Relaxed structures from a DFT study of these cases:
- Ga in place of one Mo atom 1.1 Å below the Si-terminated tetragonal MoSi2(112) surface
- Ga in place of one Mo atom 3.1 Å below the Si-terminated tetragonal MoSi2(112) surface
- Ga in place of one Mo atom 5.0 Å below the Si-terminated tetragonal MoSi2(112) surface

They can include metastable forms, forms that only their symmetry keeps from distorting, and reference structures, such as a clean host or a free molecule. Many lattices were held, and may come from another functional. Learned potentials proposed many of the starting structures, and made any amorphous part.

A slab (1 Ga, 19 Mo and 48 Si atoms), relaxed in rev-vdW-DF2 with the first 20 atoms held:
68
Lattice="9.0932 0 0 -4.5466 9.0856 0 0 0 24" pbc="T T F"
Si 2.273 3.452 5.5
Si 6.82 3.452 5.5
Si -2.273 7.995 5.5
Si 2.273 7.995 5.5
Si 0 2.289 6.172
Si 4.546 2.289 6.172
Si 0 6.832 6.172
Si 4.546 6.832 6.172
Mo 2.273 1.168 6.82
Mo 6.82 1.168 6.82
Mo -2.273 5.711 6.82
Mo 2.273 5.711 6.82
Si 0 0.047 7.468
Si 4.546 0.047 7.468
Si 0 4.59 7.468
Si 4.546 4.59 7.468
Si 2.273 3.426 8.141
Si 6.82 3.426 8.141
Si -2.273 7.969 8.141
Si 2.273 7.969 8.141
Mo 0.004 2.293 8.801
Mo 4.543 2.292 8.801
Mo -0.001 6.838 8.797
Mo 4.55 6.84 8.794
Si 2.272 1.159 9.402
Si 6.82 1.166 9.405
Si -2.273 5.705 9.419
Si 2.274 5.71 9.399
Si -0.004 0.01 10.096
Si 4.55 0.004 10.096
Si -0.003 4.549 10.095
Si 4.55 4.549 10.091
Mo 2.27 3.425 10.764
Mo 6.816 3.42 10.757
Mo -2.273 7.957 10.771
Mo 2.274 7.973 10.753
Si -0.009 2.302 11.422
Si 4.556 2.289 11.414
Si 0.007 6.838 11.409
Si 4.55 6.84 11.405
Si 2.263 1.147 12.084
Si 6.821 1.17 12.103
Si -2.272 5.656 12.112
Si 2.278 5.695 12.071
Mo 0 0.013 12.713
Mo 4.539 0.004 12.723
Mo -0.002 4.564 12.718
Mo 4.537 4.557 12.695
Si 2.286 3.395 13.323
Si -2.254 7.983 13.284
Si 2.293 7.954 13.328
Si 6.818 3.492 13.39
Si 4.525 2.233 14.147
Si -0.06 2.332 14.137
Si 0.043 6.809 14.11
Si 4.523 6.787 14.06
Mo 2.252 1.1 14.644
Mo 2.289 5.639 14.631
Mo 6.81 1.105 14.652
Si -0.042 0.148 15.329
Si 4.435 4.502 15.261
Si -0.099 4.678 15.365
Si -0.116 9.044 15.361
Si -2.771 7.564 15.589
Si 1.913 3.302 15.773
Si 2.011 7.863 15.797
Si 6.373 3.252 15.953
Ga -1.938 5.484 16.962

A slab (1 Ga, 19 Mo and 48 Si atoms), relaxed in rev-vdW-DF2 with the first 20 atoms held:
68
Lattice="9.0932 0 0 -4.5466 9.0856 0 0 0 24" pbc="T T F"
Si 2.273 3.452 5.5
Si 6.82 3.452 5.5
Si -2.273 7.995 5.5
Si 2.273 7.995 5.5
Si 0 2.289 6.172
Si 4.546 2.289 6.172
Si 0 6.832 6.172
Si 4.546 6.832 6.172
Mo 2.273 1.168 6.82
Mo 6.82 1.168 6.82
Mo -2.273 5.711 6.82
Mo 2.273 5.711 6.82
Si 0 0.047 7.468
Si 4.546 0.047 7.468
Si 0 4.59 7.468
Si 4.546 4.59 7.468
Si 2.273 3.426 8.141
Si 6.82 3.426 8.141
Si -2.273 7.969 8.141
Si 2.273 7.969 8.141
Mo 0.006 2.292 8.8
Mo 4.541 2.292 8.8
Mo -0.002 6.838 8.795
Mo 4.55 6.838 8.792
Si 2.273 1.159 9.401
Si 6.82 1.165 9.402
Si -2.273 5.706 9.416
Si 2.273 5.71 9.4
Si 4.55 0.004 10.098
Si 9.09 0.004 10.095
Si -0.005 4.554 10.098
Si 4.553 4.554 10.098
Mo 2.272 7.968 10.745
Mo 2.272 3.427 10.768
Mo 6.821 3.419 10.754
Mo -2.273 7.959 10.782
Si -0.009 2.298 11.42
Si 4.559 2.294 11.421
Si -0.007 6.836 11.42
Si 4.554 6.833 11.409
Si 2.271 1.141 12.06
Si 6.818 1.156 12.092
Si -2.271 5.68 12.101
Si 2.268 5.699 12.076
Mo 0.009 0.009 12.719
Mo 4.534 0.012 12.725
Mo -0.001 4.557 12.71
Mo 4.538 4.558 12.701
Si 2.315 3.43 13.309
Si 6.824 3.484 13.338
Si 2.261 7.951 13.32
Si -2.266 8 13.388
Si -0.055 2.244 14.121
Si 4.536 2.26 14.148
Si 0.033 6.798 14.096
Si 4.503 6.811 14.055
Mo 6.815 1.064 14.625
Mo 2.254 1.189 14.626
Mo 2.272 5.672 14.637
Si -0.362 4.707 15.305
Si 4.667 4.747 15.337
Si -4.489 9.036 15.335
Si -0.072 9.038 15.34
Si 1.84 3.408 15.691
Ga -2.362 6.49 15.672
Si 6.613 3.246 15.755
Si 2.315 7.899 15.826
Si -2.249 8.743 16.678

A slab (1 Ga, 19 Mo and 48 Si atoms), relaxed in rev-vdW-DF2 with the first 20 atoms held:
68
Lattice="9.0932 0 0 -4.5466 9.0856 0 0 0 24" pbc="T T F"
Si 2.273 3.452 5.5
Si 6.82 3.452 5.5
Si -2.273 7.995 5.5
Si 2.273 7.995 5.5
Si 0 2.289 6.172
Si 4.546 2.289 6.172
Si 0 6.832 6.172
Si 4.546 6.832 6.172
Mo 2.273 1.168 6.82
Mo 6.82 1.168 6.82
Mo -2.273 5.711 6.82
Mo 2.273 5.711 6.82
Si 0 0.047 7.468
Si 4.546 0.047 7.468
Si 0 4.59 7.468
Si 4.546 4.59 7.468
Si 2.273 3.426 8.141
Si 6.82 3.426 8.141
Si -2.273 7.969 8.141
Si 2.273 7.969 8.141
Mo 0.006 2.296 8.801
Mo 4.542 2.294 8.794
Mo 0.001 6.837 8.793
Mo 4.547 6.838 8.794
Si 2.272 1.161 9.411
Si 6.822 1.164 9.403
Si -2.27 5.708 9.419
Si 2.272 5.707 9.402
Si -0.001 0.009 10.088
Si 4.546 0.001 10.093
Si -0.002 4.549 10.098
Si 4.555 4.555 10.09
Mo 2.265 7.975 10.749
Mo 2.273 3.43 10.778
Mo 6.823 3.418 10.75
Mo -2.266 7.959 10.778
Si -0.003 2.3 11.443
Si 4.548 2.293 11.38
Si 0 6.834 11.406
Si 4.55 6.853 11.405
Si 2.262 1.137 12.09
Si 6.825 1.139 12.083
Si -2.268 5.665 12.115
Si 2.284 5.701 12.084
Mo 4.519 0.002 12.727
Mo 0.007 4.553 12.721
Mo 4.556 4.56 12.694
Mo -4.531 9.082 12.7
Si 6.837 3.416 13.324
Si 2.269 3.419 13.365
Si -2.29 7.977 13.413
Si 2.272 7.977 13.354
Si 4.605 2.31 13.979
Si 0.032 6.775 14.041
Si 4.513 6.844 14.035
Si -0.092 2.387 14.323
Mo 6.779 1.067 14.62
Mo 2.307 1.164 14.657
Mo 2.307 5.661 14.654
Si 9.054 0.059 15.27
Si 4.58 4.601 15.308
Si -0.056 9.009 15.336
Si -0.033 4.658 15.391
Ga -2.295 5.715 15.826
Si 2.214 3.38 15.931
Si 2.181 7.88 15.874
Si -2.45 8.182 16.106
Si 4.515 2.271 16.402

A slab (1 Ga, 19 Mo and 48 Si atoms), relaxed in rev-vdW-DF2 with the first 20 atoms held:
68
Lattice="9.0932 0 0 -4.5466 9.0856 0 0 0 24" pbc="T T F"
Si 2.273 3.452 5.5
Si 6.82 3.452 5.5
Si -2.273 7.995 5.5
Si 2.273 7.995 5.5
Si 0 2.289 6.172
Si 4.546 2.289 6.172
Si 0 6.832 6.172
Si 4.546 6.832 6.172
Mo 2.273 1.168 6.82
Mo 6.82 1.168 6.82
Mo -2.273 5.711 6.82
Mo 2.273 5.711 6.82
Si 0 0.047 7.468
Si 4.546 0.047 7.468
Si 0 4.59 7.468
Si 4.546 4.59 7.468
Si 2.273 3.426 8.141
Si 6.82 3.426 8.141
Si -2.273 7.969 8.141
Si 2.273 7.969 8.141
Mo 0 2.289 8.822
Mo 4.547 2.291 8.815
Mo 0 6.847 8.847
Mo 4.547 6.822 8.802
Si 2.283 1.165 9.415
Si 6.811 1.165 9.414
Si -2.27 5.701 9.412
Si 2.27 5.7 9.41
Si 4.547 9.06 9.967
Si 4.547 0.015 10.115
Si 4.546 4.52 10.093
Si 0 4.557 10.115
Mo 2.271 3.417 10.778
Mo 6.822 3.415 10.778
Mo -2.302 7.977 10.789
Mo 2.302 7.977 10.788
Si 4.547 6.742 11.339
Si 0 2.363 11.427
Si 4.548 2.33 11.455
Si 0.001 6.84 11.47
Si 2.346 1.167 12.109
Si 6.752 1.166 12.107
Si -2.273 5.684 12.11
Si 2.273 5.684 12.109
Ga 4.552 9.057 12.537
Mo 4.548 0.022 12.722
Mo 0 4.542 12.733
Mo 4.549 4.579 12.726
Si 2.252 3.411 13.387
Si 6.841 3.413 13.385
Si -2.123 7.935 13.371
Si 2.129 7.936 13.37
Si 4.547 2.301 14.189
Si 0.002 6.873 14.332
Si 0.001 2.438 14.444
Si 4.544 6.746 14.391
Mo 2.269 5.685 14.649
Mo 2.307 1.137 14.655
Mo 6.788 1.139 14.654
Mo -2.272 5.686 14.654
Si -0.006 0.013 15.084
Si 4.545 4.51 15.337
Si 4.546 0.047 15.369
Si 0.002 4.618 15.382
Si 2.323 3.358 15.947
Si 6.758 3.358 15.942
Si -2.398 7.945 15.886
Si 2.364 7.945 15.893

A slab (1 Ga, 19 Mo and 48 Si atoms), relaxed in rev-vdW-DF2 with the first 20 atoms held:
68
Lattice="9.0932 0 0 -4.5466 9.0856 0 0 0 24" pbc="T T F"
Si 2.273 3.452 5.5
Si 6.82 3.452 5.5
Si -2.273 7.995 5.5
Si 2.273 7.995 5.5
Si 0 2.289 6.172
Si 4.546 2.289 6.172
Si 0 6.832 6.172
Si 4.546 6.832 6.172
Mo 2.273 1.168 6.82
Mo 6.82 1.168 6.82
Mo -2.273 5.711 6.82
Mo 2.273 5.711 6.82
Si 0 0.047 7.468
Si 4.546 0.047 7.468
Si 0 4.59 7.468
Si 4.546 4.59 7.468
Si 2.273 3.426 8.141
Si 6.82 3.426 8.141
Si -2.273 7.969 8.141
Si 2.273 7.969 8.141
Mo 0 2.292 8.812
Mo 4.546 2.299 8.799
Mo 0 6.839 8.826
Mo 4.547 6.831 8.784
Si 2.277 1.155 9.397
Si 6.817 1.155 9.396
Si -2.278 5.701 9.403
Si 2.279 5.701 9.403
Si 4.547 0.024 10.101
Si 0.001 4.551 10.112
Si 4.547 4.555 10.1
Si 4.547 9.08 10.126
Mo 2.269 7.964 10.749
Mo 2.277 3.412 10.767
Mo 6.816 3.411 10.766
Mo -2.269 7.963 10.751
Si 0 2.339 11.423
Si 4.547 2.307 11.429
Si 4.547 6.872 11.381
Si 0 6.839 11.455
Si 2.275 1.133 12.069
Si 6.818 1.132 12.067
Si -2.27 5.686 12.079
Si 2.269 5.687 12.077
Mo 4.548 0.035 12.71
Mo 0 4.55 12.724
Mo 4.548 4.602 12.712
Ga 0.001 0.126 13.263
Si 6.854 3.399 13.346
Si -2.096 7.933 13.309
Si 2.1 7.932 13.309
Si 2.243 3.4 13.35
Si 4.543 6.738 14.142
Si 4.544 2.284 14.193
Si -0.001 6.887 14.387
Si 0.001 2.449 14.47
Mo 2.271 1.134 14.644
Mo 6.825 1.133 14.647
Mo -2.288 5.663 14.647
Mo 2.286 5.664 14.639
Si 4.54 4.544 15.306
Si 4.545 0.036 15.369
Si 0.002 4.628 15.373
Si -2.827 7.91 15.678
Si 2.809 7.906 15.688
Si 2.388 3.358 15.892
Si 6.679 3.355 15.879
Si -0.008 0.501 16.197

A slab (1 Ga, 19 Mo and 48 Si atoms), relaxed in rev-vdW-DF2 with the first 20 atoms held:
68
Lattice="9.0932 0 0 -4.5466 9.0856 0 0 0 24" pbc="T T F"
Si 2.273 3.452 5.5
Si 6.82 3.452 5.5
Si -2.273 7.995 5.5
Si 2.273 7.995 5.5
Si 0 2.289 6.172
Si 4.546 2.289 6.172
Si 0 6.832 6.172
Si 4.546 6.832 6.172
Mo 2.273 1.168 6.82
Mo 6.82 1.168 6.82
Mo -2.273 5.711 6.82
Mo 2.273 5.711 6.82
Si 0 0.047 7.468
Si 4.546 0.047 7.468
Si 0 4.59 7.468
Si 4.546 4.59 7.468
Si 2.273 3.426 8.141
Si 6.82 3.426 8.141
Si -2.273 7.969 8.141
Si 2.273 7.969 8.141
Mo -0.003 2.283 8.826
Mo 4.549 2.282 8.826
Mo 0 6.839 8.817
Mo 4.547 6.839 8.818
Si 2.274 5.662 9.345
Si 2.273 1.182 9.401
Si 6.819 1.223 9.377
Si -2.273 5.701 9.422
Si 0.082 0.018 10.104
Si 4.464 0.017 10.104
Si 0.002 4.561 10.108
Si 4.544 4.561 10.107
Mo 2.274 3.448 10.756
Mo 6.818 3.412 10.774
Mo -2.273 7.968 10.762
Ga 2.275 7.998 10.85
Si 0 2.302 11.465
Si 4.546 2.303 11.466
Si -0.077 6.841 11.469
Si 4.626 6.841 11.469
Si 2.273 1.144 12.089
Si -2.272 5.669 12.112
Si 6.819 1.219 12.196
Si 2.273 5.642 12.154
Mo 4.562 0.011 12.713
Mo 9.076 0.009 12.713
Mo 0.003 4.571 12.715
Mo 4.544 4.572 12.716
Si 2.273 3.402 13.353
Si 6.819 3.433 13.382
Si -2.272 7.938 13.352
Si 2.269 7.977 13.526
Si -0.001 2.312 14.267
Si 4.544 2.313 14.267
Si -0.003 6.846 14.278
Si 4.544 6.845 14.274
Mo 2.273 1.107 14.626
Mo 6.819 1.144 14.685
Mo -2.274 5.662 14.667
Mo 2.271 5.663 14.661
Si 4.548 0.004 15.34
Si 9.059 0.005 15.343
Si -0.004 4.552 15.335
Si 4.527 4.551 15.334
Si 2.222 3.339 15.872
Si 6.766 3.358 15.908
Si -2.352 7.899 15.872
Si 2.199 7.889 16.032
